Relaxed surfaces of Er4PSe3 (Cmmm)

Miller indices refer to the conventional cell with roughly a = 8.1 Å, b = 11.4 Å, c = 4.0 Å. A slab's termination, or an adsorbate's site, needn't be the most stable one. Unless it was free, the lattice is the bulk crystal's, which may come from another functional.

A (201) slab with H added as an adsorbate (12 Er, 1 H, 3 P and 9 Se atoms), relaxed in RPBE with the first 15 atoms held:
25
Lattice="8.1254 0 0 -0.0188 8.1254 0 0 0 21.2676" pbc="T T F"
Se 1.004 1.006 6.327
Se 5.087 1.018 6.317
Se 1.006 5.089 6.317
P 5.078 5.089 6.436
Er 7.018 3.143 6.688
Er 3.127 7.025 6.688
Er 7.007 7.023 6.683
Er 3.115 3.122 6.761
Er 4.981 4.993 9.342
Er 4.988 1.136 9.384
P 3.056 3.063 9.384
Se 7.119 3.063 9.384
Er 1.124 4.99 9.384
Se 3.047 7.126 9.384
Se 7.109 7.126 9.384
Er 1.138 1.14 9.411
Er 3.008 3.015 11.998
Er 7.228 3.002 12.093
Er 2.985 7.235 12.093
P 1.053 1.056 12.279
Se 5.097 1.066 12.394
Se 1.054 5.099 12.394
Se 5.086 5.098 12.356
Er 7.2 7.217 12.486
H 7.113 7.129 14.459

A (201) slab with H added as an adsorbate (12 Er, 1 H, 3 P and 9 Se atoms), relaxed in RPBE with the first 15 atoms held:
25
Lattice="8.1254 0 0 -0.0188 8.1254 0 0 0 21.2676" pbc="T T F"
Se 1.004 1.006 6.327
Se 5.087 1.018 6.317
Se 1.006 5.089 6.317
P 5.078 5.089 6.436
Er 7.018 3.143 6.688
Er 3.127 7.025 6.688
Er 7.007 7.023 6.683
Er 3.115 3.122 6.761
Er 4.981 4.993 9.342
Er 4.988 1.136 9.384
P 3.056 3.063 9.384
Se 7.119 3.063 9.384
Er 1.124 4.99 9.384
Se 3.047 7.126 9.384
Se 7.109 7.126 9.384
Er 1.138 1.145 9.358
Er 3.06 2.997 11.985
P 1.006 1.221 12.124
Er 7.092 2.977 12.062
Se 1.001 4.914 12.262
Er 2.714 7.242 12.262
Er 7.425 7.238 12.277
Se 5.088 5.163 12.433
Se 5.081 0.934 12.468
H 1.008 7.204 13.662

A (201) slab with OH added as an adsorbate (12 Er, 1 H, 1 O, 3 P and 9 Se atoms), relaxed in RPBE with the first 15 atoms held:
26
Lattice="8.1254 0 0 -0.0188 8.1254 0 0 0 21.2676" pbc="T T F"
Se 1.004 1.006 6.327
Se 5.087 1.018 6.317
Se 1.006 5.089 6.317
P 5.078 5.089 6.436
Er 7.018 3.143 6.688
Er 3.127 7.025 6.688
Er 7.007 7.023 6.683
Er 3.115 3.122 6.761
Er 4.981 4.993 9.342
Er 4.988 1.136 9.384
P 3.056 3.063 9.384
Se 7.119 3.063 9.384
Er 1.124 4.99 9.384
Se 3.047 7.126 9.384
Se 7.109 7.126 9.384
Er 1.141 1.143 9.41
Er 3.005 3.012 11.993
Er 7.229 2.999 12.078
Er 2.982 7.236 12.078
P 1.049 1.051 12.279
Se 5.098 1.061 12.387
Se 1.049 5.1 12.387
Se 5.089 5.102 12.363
Er 7.201 7.217 12.734
O 7.152 7.172 14.722
H 7.113 7.139 15.681

A (201) slab (12 Er, 3 P and 9 Se atoms), relaxed in RPBE with the first 15 atoms held:
24
Lattice="8.1254 0 0 -0.0188 8.1254 0 0 0 21.2676" pbc="T T F"
Se 1.004 1.006 6.327
Se 5.087 1.018 6.317
Se 1.006 5.089 6.317
P 5.078 5.089 6.436
Er 7.018 3.143 6.688
Er 3.127 7.025 6.688
Er 7.007 7.023 6.683
Er 3.115 3.122 6.761
Er 4.981 4.993 9.342
Er 4.988 1.136 9.384
P 3.056 3.063 9.384
Se 7.119 3.063 9.384
Er 1.124 4.99 9.384
Se 3.047 7.126 9.384
Se 7.109 7.126 9.384
Er 1.13 1.133 9.428
Er 2.995 3.002 12.009
Er 7.219 2.984 12.08
Er 2.967 7.226 12.08
Er 7.209 7.226 12.084
P 1.033 1.035 12.332
Se 5.107 5.119 12.445
Se 5.104 1.038 12.463
Se 1.026 5.107 12.463

A (201) slab (16 Er, 4 P and 12 Se atoms), relaxed in r2SCAN:
32
Lattice="8.0146 0 0 -0.0166 8.0145 0 0 0 23.9985" pbc="T T F"
Se 0.984 0.986 7.636
Se 5.013 0.991 7.558
Se 0.98 5.016 7.558
P 5.009 5.019 7.638
Er 6.909 3.095 7.939
Er 3.081 6.915 7.939
Er 6.912 6.926 7.939
Er 3.077 3.083 7.989
Er 4.915 4.925 10.45
Er 4.921 1.126 10.489
Er 1.116 4.923 10.489
P 3.006 3.013 10.625
Er 1.1 1.102 10.675
Se 7.027 3.023 10.659
Se 3.008 7.033 10.659
Se 7.014 7.029 10.653
Se 5.043 1.041 13.34
Er 2.955 2.961 13.323
Se 1.03 5.045 13.34
Se 5.039 5.049 13.346
P 1.049 1.051 13.374
Er 7.149 2.937 13.509
Er 2.922 7.155 13.509
Er 7.138 7.153 13.549
Er 0.978 0.981 16.01
Er 5.161 0.968 16.06
Er 0.958 5.163 16.06
Er 5.141 5.152 16.059
Se 3.071 3.077 16.362
Se 7.056 3.073 16.441
Se 3.058 7.063 16.441
P 7.044 7.059 16.361

A (010) slab (12 Er, 3 P and 9 Se atoms), relaxed in r2SCAN with the first 8 atoms held:
24
Lattice="3.9748 0 0 0 8.0624 0 0 0 29.6087" pbc="T T F"
P 1.987 0 13.313
Er 0 1.854 13.313
Se 1.987 4.031 13.313
Er 0 6.209 13.313
Er 1.987 0 16.003
Se 0 2.016 16.15
Se 0 6.047 16.15
Er 1.987 4.031 16.296
Se 1.987 0 7.546
P 1.987 4.031 7.564
Er 0 2.162 7.805
Er 0 5.901 7.805
Er 1.987 4.031 10.381
Se 0 2.015 10.523
Se 0 6.047 10.523
Er 1.987 0 10.564
Se 1.987 0 18.869
P 1.987 4.031 18.945
Er 0 2.181 19.043
Er 0 5.881 19.043
Er 1.987 0 21.564
Er 1.987 4.031 21.553
Se 0 1.993 22.01
Se 0 6.069 22.01

A (311) slab (40 Er, 10 P and 30 Se atoms), relaxed in r2SCAN:
80
Lattice="8.0146 0 0 -3.9094 20.7664 0 0 0 26.2034" pbc="T T F"
Se 5.03 6.224 7.637
Se 1.005 6.149 7.701
Er 6.964 4.438 8.312
Er 3.07 4.453 8.391
Er 4.875 14.794 8.447
Er 1.199 14.811 8.503
Se 1.004 2.385 8.592
Se -0.967 12.897 8.634
P 5.029 2.429 8.685
P 3.058 12.856 8.763
Er 6.945 0.644 9.409
Er 3.083 0.66 9.419
Er 1.089 11.102 9.468
Er 5.009 11.098 9.464
Se 1.096 19.38 9.629
Se 3.046 9.085 9.714
Se -2.919 19.396 9.708
Se -0.976 9.09 9.777
Er 4.963 7.077 10.285
Er 3.004 17.368 10.315
Er 1.095 7.094 10.387
Er -0.856 17.465 10.497
P 3.042 5.217 10.93
Se 7.031 5.184 10.939
Se -2.925 15.574 11.045
P 1.073 15.607 11.009
Er 1.127 3.317 11.415
Er 4.933 3.291 11.363
Er 2.97 13.729 11.439
Er -0.822 13.744 11.453
Se 3.025 1.322 12.028
Se 7.03 1.328 12.005
Se 1.066 11.724 12.09
Se 5.074 11.735 12.086
Er 1.023 20.059 12.508
Er 2.963 9.686 12.571
Er -2.817 20.111 12.618
Er -0.85 9.725 12.661
P 1.059 7.864 13.102
Se 5.066 7.864 13.102
P -0.896 18.247 13.102
Se 3.111 18.247 13.102
Er 2.967 6.003 13.542
Er -0.846 6.041 13.632
Er 1.025 16.383 13.585
Er -2.815 16.435 13.695
Se 1.051 4.004 14.114
Se 5.058 3.993 14.117
Se -0.908 14.405 14.175
Se 3.102 14.4 14.199
Er 2.939 1.984 14.75
Er 7.162 1.999 14.765
Er 0.99 12.41 14.789
Er 5.199 12.437 14.84
P 1.045 0.12 15.195
Se 5.042 0.154 15.159
P -0.924 10.511 15.273
Se 3.101 10.543 15.264
Er -0.936 19.029 15.706
Er 1.022 8.634 15.816
Er 5.169 8.651 15.918
Er 3.218 19.125 15.889
Se 3.093 6.638 16.427
Se -0.929 6.642 16.489
Se 1.127 17.098 16.495
Se -2.888 17.114 16.574
Er 1.028 4.626 16.736
Er 5.123 4.63 16.739
Er -0.966 15.068 16.784
Er 3.187 15.083 16.794
P 7.074 2.872 17.44
P 5.103 13.298 17.518
Se 3.084 2.83 17.569
Se 1.113 13.342 17.611
Er 0.918 0.916 17.7
Er 5.257 0.934 17.756
Er -0.953 11.274 17.813
Er 3.168 11.29 17.892
Se 1.112 9.579 18.502
Se 5.102 9.504 18.567

A (311) slab (20 Er, 5 P and 15 Se atoms), relaxed in r2SCAN with the first 15 atoms held:
40
Lattice="8.0146 0 0 -1.9547 10.3832 0 0 0 25.6291" pbc="T T F"
Er 1.126 3.363 10.861
Se 3.022 1.336 11.435
Se 7.029 1.336 11.435
Er 2.963 9.692 12.009
Er -0.859 9.744 12.113
P 1.059 7.864 12.527
Se 5.066 7.864 12.527
Er 2.977 5.984 12.942
Er -0.846 6.035 13.045
Se 1.05 4.008 13.62
Se 5.058 4.008 13.62
Er 2.946 1.981 14.194
Er 7.139 2.033 14.298
P 1.042 0.153 14.712
Se 5.049 0.153 14.712
Er 6.836 4.403 7.824
Er 3.155 4.426 7.877
Se 0.994 2.499 8.028
P 5.014 2.462 8.151
Er 3.051 0.694 8.839
Er 6.964 0.688 8.837
Se 3.051 9.044 9.111
Se -0.971 9.042 9.169
Er 4.958 7.004 9.734
Er 1.102 7.098 9.908
Se -0.968 5.193 10.413
P 3.028 5.215 10.382
Er 4.937 3.342 10.828
Er 1.023 8.654 15.243
Er 5.172 8.685 15.348
Se 3.086 6.651 15.847
Se -0.931 6.671 15.915
Er 1.001 4.669 16.229
Er 5.135 4.68 16.223
Se 3.072 2.934 17.026
P 7.059 2.906 16.956
Er 1.006 0.884 17.257
Er 5.125 0.892 17.341
Se 1.113 9.562 17.941
Se 5.108 9.489 18.006

A (311) slab (20 Er, 5 P and 15 Se atoms), relaxed in r2SCAN with the first 14 atoms held:
40
Lattice="8.0146 0 0 -1.9547 10.3832 0 0 0 26.2034" pbc="T T F"
Er 2.977 5.984 11.332
Er -0.846 6.035 11.435
Se 1.05 4.008 12.009
Se 5.058 4.008 12.009
Er 2.946 1.981 12.584
Er 7.139 2.033 12.687
P 1.042 0.153 13.102
Se 5.049 0.153 13.102
Er 1.005 8.656 13.516
Er 5.197 8.707 13.62
Se -0.921 6.68 14.194
Se 3.086 6.68 14.194
Er 0.975 4.653 14.768
Er 5.167 4.705 14.872
Se -0.98 8.838 7.647
Er 1.095 7.138 8.417
Er 4.989 7.12 8.36
P 3.049 5.137 8.632
Se 7.044 5.145 8.659
Er 1.121 3.359 9.397
Er 4.962 3.363 9.404
Se 3.055 1.329 9.697
Se 7.014 1.358 9.757
Er 3.002 9.702 10.365
Er -0.873 9.757 10.385
P 1.061 7.887 10.942
Se 5.08 7.862 10.971
Se 3.088 2.818 15.246
P 7.065 2.799 15.273
Er 1 0.923 15.703
Er 5.156 0.974 15.945
Se 1.096 9.353 16.444
Se 5.128 9.349 16.513
Er -0.948 7.318 16.802
Er 3.141 7.34 16.798
P 5.089 5.572 17.501
Se 1.098 5.572 17.657
Er 6.987 3.625 17.781
Er 3.222 3.66 17.834
Se 5.072 1.825 18.646

A (150) slab (20 Er, 5 P and 15 Se atoms), relaxed in r2SCAN with the first 18 atoms held:
40
Lattice="3.9748 0 0 0 20.9392 0 0 0 28.3861" pbc="T T F"
Se 1.987 5.417 12.009
Se 0 15.887 12.009
Er 0 3.321 12.599
Er 1.987 13.986 12.695
P 1.987 1.537 13.101
Se 0 12.007 13.101
Er 1.987 10.027 13.506
Er 0 20.692 13.603
Se 0 8.126 14.193
Se 1.987 18.596 14.193
Er 0 16.5 14.783
Er 1.987 6.226 14.88
Se 0 4.246 15.285
P 1.987 14.715 15.285
Er 1.987 2.266 15.691
Er 0 12.931 15.787
Se 0 0.365 16.377
Se 1.987 10.835 16.377
Se 1.987 20.829 7.805
Er 0 18.964 8.366
P 1.987 17.013 8.733
Er 0 15.265 9.38
Se 1.987 13.135 9.745
Er 1.987 0.786 10.433
Er 0 11.104 10.534
P 1.987 9.253 10.825
Se 0 19.765 10.978
Er 1.987 17.804 11.457
Er 0 7.497 11.56
Er 1.987 19.344 16.728
Er 0 8.789 16.948
P 1.987 6.982 17.442
Se 0 17.506 17.645
Er 1.987 15.439 17.768
Er 0 5.213 18.032
Se 0 13.621 18.736
Er 1.987 11.607 18.921
Se 0 9.789 19.801
Er 1.987 7.652 19.983
Se 0 5.895 20.707
